Relaxed structures from a DFT study of randomly placed N vacancies in Ta2N (P-3m1); 6.1 per 100 lattice sites, or 18% of the N sites

They can include metastable forms, forms that only their symmetry keeps from distorting, and reference structures, such as a clean host or a free molecule. Many lattices were held, and may come from another functional. Learned potentials proposed many of the starting structures, and made any amorphous part.

A periodic cell (54 N and 132 Ta atoms), relaxed in PBEsol with the lattice free:
186
Lattice="6.1442 -5.3426 9.9576 9.2222 10.8218 0.0705 -7.1447 7.7133 9.4587" pbc="T T T"
Ta 0.011 1.788 1.202
Ta 4.645 4.552 1.319
Ta 6.185 7.25 1.298
Ta 7.715 9.923 1.3
Ta 1.657 0.813 3.634
Ta 0.281 3.427 3.576
Ta 3.264 3.533 3.626
Ta 1.738 6.161 3.564
Ta 4.785 6.231 3.634
Ta 3.261 8.865 3.564
Ta 6.297 8.931 3.649
Ta 4.803 11.556 3.566
Ta 7.851 11.628 3.643
Ta 4.687 0.866 3.744
Ta 6.28 3.562 3.715
Ta 7.806 6.271 3.736
Ta 9.33 8.963 3.724
N -1.366 2.603 4.774
N 0.185 5.254 4.797
N 1.718 7.978 4.789
N 3.248 10.648 4.805
N 4.83 13.383 4.785
N 3.217 5.321 4.866
N 6.238 5.352 4.946
N 4.742 8.004 4.863
N 7.79 8.079 4.945
N 6.289 10.744 4.865
N 9.321 10.772 4.936
N 3.126 -0.005 4.955
N 4.683 2.66 4.956
N 9.292 5.404 5.018
N 10.827 8.114 5.006
Ta -1.373 4.372 6.023
Ta 0.155 7.096 6.013
Ta 3.286 12.457 6.024
Ta 4.692 15.218 5.967
Ta 0.052 1.726 6.096
Ta 1.661 4.456 6.099
Ta 3.19 7.144 6.099
Ta 1.686 9.771 6.054
Ta 4.741 9.81 6.082
Ta 6.26 12.536 6.085
Ta 1.562 -0.895 6.162
Ta 4.609 -0.854 6.248
Ta 3.039 1.836 6.159
Ta 4.676 4.466 6.167
Ta 7.735 4.515 6.234
Ta 6.231 7.156 6.159
Ta 9.27 7.209 6.24
Ta 7.736 9.853 6.174
Ta 6.158 1.834 6.252
Ta 12.3 7.264 6.32
Ta -3.952 5.841 8.343
Ta -1.108 6.046 8.336
Ta -2.539 8.594 8.288
Ta 2.039 11.468 8.346
Ta 0.58 14.059 8.31
Ta -2.486 3.201 8.431
Ta 0.363 3.431 8.399
Ta 1.83 6.098 8.417
Ta 0.53 8.652 8.416
Ta 3.389 8.848 8.428
Ta -0.799 11.238 8.385
Ta 8.017 11.508 8.435
Ta 3.659 14.073 8.366
Ta 3.307 3.463 8.541
Ta 4.788 6.168 8.519
Ta 6.357 8.807 8.502
Ta 5.129 11.388 8.5
Ta 3.185 -1.836 8.606
Ta 1.803 0.741 8.559
Ta 4.775 0.835 8.598
Ta 6.314 3.524 8.585
Ta 7.826 6.207 8.586
Ta 9.359 8.925 8.594
Ta 6.264 -1.812 8.658
Ta 7.833 0.848 8.674
Ta 9.341 3.577 8.669
Ta 12.388 3.636 8.732
Ta 10.864 6.286 8.664
Ta 13.917 6.331 8.746
N -7.108 7.695 9.452
N -4.089 7.726 9.516
N -0.969 13.121 9.532
N 0.593 15.851 9.525
N -1.12 7.84 9.592
N 2.052 13.226 9.594
N 3.621 15.856 9.602
N 0.291 5.201 9.653
N 4.788 7.954 9.742
N 3.405 10.591 9.663
N 5.053 13.234 9.661
N 1.743 2.566 9.754
N 4.767 2.622 9.846
N 3.265 5.306 9.766
N 6.282 5.301 9.819
N 7.817 8.017 9.818
N 9.393 10.729 9.819
N 4.686 -2.664 9.881
N 7.75 -2.662 9.928
N 6.235 -0.037 9.897
N 9.3 -0.016 9.95
N 7.799 2.655 9.881
N 10.84 2.73 9.946
N 9.33 5.392 9.893
N 10.857 8.095 9.897
N 12.36 5.433 9.959
Ta -1.341 4.382 10.835
Ta -5.619 6.82 10.755
Ta -4.131 9.523 10.78
Ta -1.227 9.661 10.802
Ta 1.672 9.799 10.833
Ta 2.064 14.998 10.835
Ta 0.04 1.765 10.892
Ta -2.653 6.936 10.853
Ta 0.25 7.001 10.911
Ta 3.072 7.159 10.926
Ta 3.489 12.338 10.902
Ta 0.488 12.362 10.855
Ta 5.048 14.99 10.927
Ta 1.695 4.38 10.976
Ta 6.243 7.124 11.028
Ta 4.751 9.699 10.989
Ta 7.666 9.917 10.957
Ta 6.418 12.444 11.036
Ta 4.616 -0.862 11.108
Ta 3.188 1.758 11.052
Ta 6.24 1.759 11.107
Ta 4.717 4.46 11.058
Ta 7.777 4.455 11.1
Ta 9.27 7.178 11.108
Ta 10.761 9.875 11.137
Ta 7.751 -0.887 11.156
Ta 9.3 1.819 11.168
Ta 10.82 4.533 11.185
Ta 12.347 7.25 11.178
Ta -3.972 5.881 13.17
Ta 0.599 8.606 13.242
Ta 2.167 11.331 13.239
Ta 1.908 0.712 13.342
Ta 0.458 3.289 13.295
Ta -0.809 5.864 13.308
Ta 3.585 8.715 13.336
Ta 6.56 8.728 13.346
Ta 3.715 13.999 13.26
Ta 6.731 14.059 13.323
Ta 3.389 3.387 13.353
Ta 2.148 5.962 13.377
Ta 4.966 6.103 13.378
Ta 7.926 6.138 13.449
Ta 9.501 8.799 13.41
Ta 5.338 11.291 13.355
Ta 8.295 11.371 13.436
Ta 3.287 -1.902 13.461
Ta 4.873 0.763 13.472
Ta 6.361 3.478 13.455
N -1.071 2.407 14.542
N -2.509 5.076 14.469
N -0.977 7.733 14.471
N 0.587 10.415 14.48
N 3.611 10.499 14.548
N 5.175 13.16 14.546
N 1.883 2.509 14.616
N 2.015 7.8 14.557
N 5.009 7.874 14.634
N 3.307 -0.141 14.705
N 4.843 2.594 14.69
N 6.375 5.238 14.705
N 7.987 7.935 14.685
Ta -1.086 4.207 15.798
Ta 1.753 4.369 15.788
Ta 0.49 6.947 15.797
Ta 2.063 9.607 15.797
Ta 3.642 12.273 15.776
Ta 0.356 1.621 15.862
Ta 3.305 1.678 15.904
Ta 4.668 4.46 15.89
Ta 3.449 7.023 15.884
Ta 6.433 7.025 15.93
Ta 5.059 9.654 15.859
Ta 7.901 9.768 15.857
Ta 6.643 12.348 15.859
Ta 0.61 3.238 18.198
Ta 2.346 5.834 18.24
Ta 3.724 8.606 18.207
Ta 8.325 11.374 18.253

A periodic cell (54 N and 132 Ta atoms), relaxed in PBEsol with the lattice free:
186
Lattice="10.6757 8.1745 0.1512 -4.1391 7.7712 9.5397 7.6162 -7.9767 10.0468" pbc="T T T"
Ta 2.996 1.788 1.307
Ta 4.594 4.585 1.343
Ta 7.588 4.667 1.43
Ta 9.112 7.323 1.39
Ta 1.644 0.812 3.638
Ta 0.219 3.471 3.555
Ta 3.227 3.458 3.602
Ta 4.761 6.27 3.638
Ta 3.103 -1.796 3.72
Ta 4.717 0.867 3.722
Ta 6.23 3.561 3.723
Ta 7.723 6.28 3.74
Ta 6.385 8.896 3.674
Ta 9.311 8.988 3.709
Ta 9.241 3.61 3.797
Ta 10.709 6.353 3.801
Ta 7.895 0.842 3.856
N 0.232 5.245 4.791
N 3.117 -0.03 4.949
N 1.67 2.614 4.858
N 6.175 5.365 4.946
N 4.754 8.029 4.881
N 9.334 10.743 4.949
N 4.59 -2.663 5.022
N 6.197 0.058 5.017
N 4.706 2.71 4.961
N 7.705 2.718 5.02
N 9.182 5.432 5.015
N 10.751 8.118 5.022
N 10.701 2.818 5.094
N 12.21 5.494 5.094
Ta -1.312 4.319 6.037
Ta 0.236 6.984 6.048
Ta 0.113 1.697 6.102
Ta 3.148 1.773 6.133
Ta 1.652 4.372 6.117
Ta 4.508 4.553 6.119
Ta 3.071 7.227 6.055
Ta 4.774 9.807 6.144
Ta 4.611 -0.862 6.237
Ta 7.639 4.55 6.247
Ta 6.155 7.153 6.195
Ta 9.11 7.281 6.223
Ta 7.787 9.849 6.194
Ta 6.081 -3.532 6.317
Ta 7.611 -0.847 6.32
Ta 6.166 1.834 6.255
Ta 9.187 1.928 6.338
Ta 10.651 4.657 6.328
Ta 12.21 7.288 6.345
Ta 12.147 2.02 6.421
Ta 13.706 4.678 6.41
Ta 0.447 8.631 8.35
Ta -1.14 5.99 8.372
Ta 1.917 6.023 8.44
Ta 1.824 0.821 8.493
Ta 0.339 3.378 8.451
Ta 3.471 3.422 8.546
Ta 4.936 6.135 8.544
Ta 3.413 8.739 8.452
Ta 6.463 8.834 8.528
Ta 4.998 11.515 8.476
Ta 8.005 11.485 8.532
Ta 6.531 14.18 8.468
Ta 3.22 -1.783 8.58
Ta 4.785 0.849 8.583
Ta 6.409 3.52 8.589
Ta 7.992 6.177 8.607
Ta 7.728 -4.46 8.74
Ta 6.227 -1.802 8.667
Ta 9.283 -1.834 8.722
Ta 7.78 0.873 8.658
Ta 10.786 0.851 8.712
Ta 9.49 3.462 8.738
Ta 12.35 3.62 8.692
Ta 9.61 8.772 8.662
Ta 12.302 -1.755 8.829
Ta 13.749 1.032 8.842
Ta 15.296 3.737 8.829
Ta 11.065 6.141 8.77
Ta 16.788 1.088 8.905
N -1.115 7.798 9.61
N 1.814 2.577 9.727
N 0.37 5.19 9.674
N 1.893 7.864 9.689
N 4.995 13.279 9.72
N 3.22 -0.052 9.83
N 3.38 5.254 9.755
N 6.401 5.319 9.842
N 4.892 7.968 9.758
N 7.919 7.96 9.827
N 6.42 10.593 9.779
N 9.462 10.622 9.814
N 8.009 13.287 9.753
N 4.652 -2.676 9.905
N 6.223 -0.01 9.903
N 9.236 -0.004 9.943
N 7.796 2.64 9.911
N 9.383 5.339 9.921
N 6.125 -5.302 9.962
N 9.207 -5.289 10.023
N 7.703 -2.646 9.967
N 10.751 -2.632 10.038
N 12.239 0.089 10.055
N 15.242 0.191 10.136
N 13.759 2.831 10.071
N 13.746 -2.532 10.16
N 18.271 0.191 10.195
Ta -2.677 6.888 10.837
Ta -1.174 4.264 10.893
Ta 0.351 6.952 10.914
Ta 1.715 9.736 10.867
Ta 4.714 9.83 10.934
Ta 1.868 4.343 10.973
Ta 4.837 4.435 11.045
Ta 3.347 7.071 10.995
Ta 6.467 12.388 10.99
Ta 4.642 -0.907 11.141
Ta 3.218 1.718 11.053
Ta 6.092 1.836 11.107
Ta 7.817 4.401 11.142
Ta 6.332 7.133 11.07
Ta 7.921 9.757 11.056
Ta 10.944 9.855 11.147
Ta 6.119 -3.542 11.197
Ta 9.199 -3.527 11.239
Ta 7.662 -0.879 11.195
Ta 9.192 1.762 11.219
Ta 12.111 1.984 11.221
Ta 13.625 4.691 11.219
Ta 9.337 7.106 11.188
Ta 12.231 7.31 11.172
Ta 7.607 -6.189 11.257
Ta 10.699 -0.793 11.271
Ta 15.211 2.008 11.343
Ta 10.76 4.536 11.292
Ta 13.699 -0.677 11.362
Ta 0.496 3.356 13.316
Ta 2.016 6.021 13.333
Ta 1.939 0.697 13.432
Ta 3.577 3.29 13.409
Ta 5.01 5.992 13.372
Ta 7.983 6.102 13.449
Ta 8.111 11.487 13.406
Ta 4.963 0.705 13.497
Ta 6.502 3.379 13.484
Ta 6.748 8.712 13.457
Ta 9.621 8.866 13.466
Ta 6.391 -1.878 13.552
Ta 8.056 0.715 13.597
Ta 10.964 0.909 13.613
Ta 9.455 3.491 13.572
Ta 12.494 3.569 13.646
Ta 10.997 6.207 13.599
Ta 9.51 -1.923 13.662
Ta 15.482 3.623 13.7
Ta 14.026 6.233 13.651
N 1.94 2.485 14.636
N 3.465 5.136 14.608
N 3.383 -0.16 14.735
N 6.455 5.213 14.682
N 9.592 10.642 14.708
N 4.835 -2.783 14.793
N 6.432 -0.098 14.802
N 7.924 2.563 14.788
N 9.438 5.33 14.805
N 11.007 7.979 14.827
N 10.924 2.687 14.89
N 13.935 2.7 14.945
N 12.475 5.335 14.889
Ta 3.39 1.61 15.948
Ta 4.922 4.304 15.927
Ta 6.314 7.096 15.864
Ta 4.861 -1.005 16.006
Ta 6.364 1.7 16.006
Ta 7.88 4.432 16.011
Ta 9.299 7.184 15.987
Ta 11.021 9.767 16.025
Ta 9.371 1.835 16.133
Ta 10.903 4.514 16.115
Ta 12.474 7.134 16.11
Ta 13.963 4.502 16.175
Ta 5.031 0.682 18.378
Ta 6.794 3.259 18.42
Ta 9.772 3.362 18.52
Ta 11.141 6.166 18.462

A periodic cell (54 N and 132 Ta atoms), relaxed in PBEsol with the lattice free:
186
Lattice="-6.157 5.3462 9.806 -10.7871 -7.8839 -4.9839 3.0843 -10.2818 9.5887" pbc="T T T"
Ta -10.841 -9.507 -1.407
Ta -12.335 -6.878 -1.342
Ta -9.277 -6.938 -1.346
Ta -6.213 -6.779 -1.276
Ta -4.586 -4.426 -1.332
Ta -7.75 -4.348 -1.325
N -10.807 -7.79 -0.099
N -7.732 -7.807 -0.086
N -12.322 -5.16 -0.073
N -9.252 -5.203 -0.067
N -4.633 -2.689 -0.067
Ta -7.764 -11.277 1.139
Ta -6.22 -8.871 1.069
Ta -9.277 -8.748 1.118
Ta -4.603 -6.404 1.108
Ta -10.799 -6.066 1.172
Ta -7.736 -6.144 1.193
Ta -6.16 -3.603 1.159
Ta -3.115 -3.565 1.176
Ta -9.23 -3.472 1.177
Ta -4.641 -0.941 1.2
Ta -1.538 -0.931 1.212
Ta -7.713 -14.642 3.392
Ta -9.257 -12.101 3.449
Ta -6.147 -12.057 3.46
Ta -10.785 -9.505 3.506
Ta -7.701 -9.504 3.536
Ta -4.604 -9.431 3.491
Ta -12.323 -6.905 3.508
Ta -9.251 -6.883 3.511
Ta -6.167 -6.868 3.51
Ta -3.078 -6.854 3.504
Ta -4.623 -4.25 3.541
Ta -1.539 -4.235 3.543
Ta -3.104 -1.601 3.548
Ta -13.869 -4.292 3.57
Ta -7.726 -4.262 3.552
Ta -10.806 -4.207 3.573
Ta -9.243 -1.678 3.57
Ta -6.153 -1.625 3.559
Ta -4.611 1.018 3.645
N -6.175 -15.553 4.639
N -4.615 -12.967 4.695
N -9.242 -10.389 4.745
N -3.071 -10.334 4.715
N -6.157 -10.356 4.75
N -10.785 -7.773 4.752
N -7.702 -7.759 4.755
N -4.623 -7.74 4.779
N -1.524 -7.707 4.757
N -12.326 -5.185 4.772
N -9.264 -5.162 4.766
N -6.164 -5.16 4.775
N -3.085 -5.136 4.783
N -0.001 -5.087 4.779
N -13.885 -2.559 4.826
N -7.714 -2.55 4.805
N -4.611 -2.519 4.793
N -1.562 -2.51 4.813
N -9.267 0.026 4.88
N -6.151 0.088 4.862
N -3.077 0.103 4.873
Ta -7.723 -16.443 5.861
Ta -9.253 -13.894 5.898
Ta -6.161 -13.84 5.917
Ta -1.525 -11.235 5.925
Ta -10.754 -11.306 5.969
Ta -7.71 -11.308 5.991
Ta -4.62 -11.241 5.954
Ta -12.323 -8.676 5.994
Ta -9.247 -8.657 6.006
Ta -6.158 -8.636 6.019
Ta -3.058 -8.617 5.994
Ta 0.022 -8.592 5.981
Ta -13.882 -6.098 6.001
Ta -10.79 -6.037 6.008
Ta -7.703 -6.047 6.007
Ta -4.614 -6.022 6.024
Ta -1.541 -5.988 6.026
Ta 1.532 -5.938 5.999
Ta -6.14 -3.43 6.013
Ta -3.091 -3.402 6.043
Ta -15.44 -3.471 6.054
Ta -12.392 -3.501 6.104
Ta -9.222 -3.476 6.082
Ta -0.025 -3.378 6.07
Ta -10.79 -1.005 6.088
Ta -13.872 -0.855 6.088
Ta -7.709 -0.848 6.08
Ta -4.618 -0.794 6.078
Ta -1.549 -0.795 6.113
Ta -6.156 1.811 6.143
Ta -3.078 1.858 6.141
Ta -7.729 -14.556 8.271
Ta -10.773 -14.48 8.27
Ta -3.059 -12.087 8.293
Ta -6.126 -11.963 8.344
Ta -0.016 -12.044 8.317
Ta -12.316 -11.929 8.323
Ta -9.23 -11.92 8.342
Ta -4.62 -9.388 8.347
Ta 1.528 -9.446 8.341
Ta -7.626 -4.133 8.327
Ta -1.541 -9.501 8.355
Ta -13.844 -9.285 8.353
Ta -10.773 -9.269 8.364
Ta -7.7 -9.278 8.361
Ta -3.071 -6.863 8.388
Ta 0.014 -6.877 8.38
Ta -15.401 -6.645 8.392
Ta -6.138 -6.649 8.422
Ta -4.567 -4.165 8.447
Ta -1.534 -4.235 8.413
Ta -13.911 -4.092 8.377
Ta -6.111 -1.662 8.429
Ta -9.17 -1.605 8.428
Ta -12.319 -6.475 8.451
Ta -9.257 -6.47 8.463
Ta -10.817 -3.828 8.462
Ta -3.072 -1.657 8.465
Ta -7.678 0.949 8.497
Ta -4.612 0.933 8.495
Ta -6.178 3.579 8.53
N -4.6 -12.905 9.548
N -7.711 -12.844 9.558
N -12.303 -10.196 9.583
N -9.243 -10.181 9.59
N -6.156 -10.235 9.594
N -1.53 -7.758 9.611
N -4.603 -7.676 9.628
N 1.538 -7.725 9.609
N -13.848 -7.581 9.592
N -7.704 -7.581 9.613
N -10.78 -7.542 9.611
N -0.005 -5.131 9.644
N -3.038 -5.116 9.653
N -7.663 -2.524 9.683
N -1.53 -2.513 9.708
N -6.152 0.059 9.736
N -3.076 0.073 9.725
N -9.249 0.054 9.757
N -7.712 2.68 9.759
N -4.627 2.686 9.752
N -6.169 5.319 9.8
Ta -9.256 -13.712 10.776
Ta -4.613 -11.159 10.799
Ta -10.771 -11.102 10.816
Ta -7.728 -11.1 10.809
Ta -0.012 -8.701 10.849
Ta -12.32 -8.452 10.834
Ta -9.221 -3.573 10.815
Ta -3.067 -8.641 10.865
Ta -6.135 -8.494 10.857
Ta -9.231 -8.439 10.858
Ta -1.52 -6.049 10.891
Ta -7.638 -5.918 10.945
Ta -4.552 -5.948 10.915
Ta -6.118 -3.492 10.871
Ta -10.791 -5.929 11.011
Ta -3.026 -3.413 10.963
Ta -7.676 -0.862 10.963
Ta -4.611 -0.885 10.959
Ta -6.166 1.791 10.985
Ta -9.259 -11.967 13.183
Ta -12.348 -11.946 13.187
Ta -7.706 -9.38 13.223
Ta -10.804 -9.324 13.212
Ta -4.622 -9.331 13.231
Ta -9.213 -6.723 13.276
Ta -6.145 -6.727 13.274
Ta -3.061 -6.676 13.267
Ta -7.676 -4.082 13.288
Ta -4.606 -4.06 13.301
Ta -6.144 -1.463 13.33
N -9.239 -10.255 14.457
N -7.699 -7.638 14.496
N -4.612 -7.617 14.499
N -1.518 -7.545 14.497
N -6.133 -4.983 14.517
N -3.059 -4.953 14.539
N -4.589 -2.339 14.568
Ta -9.219 -8.551 15.735
Ta -6.161 -8.528 15.735
Ta -4.599 -5.867 15.751
Ta -1.521 -5.832 15.777
Ta -3.043 -3.221 15.796
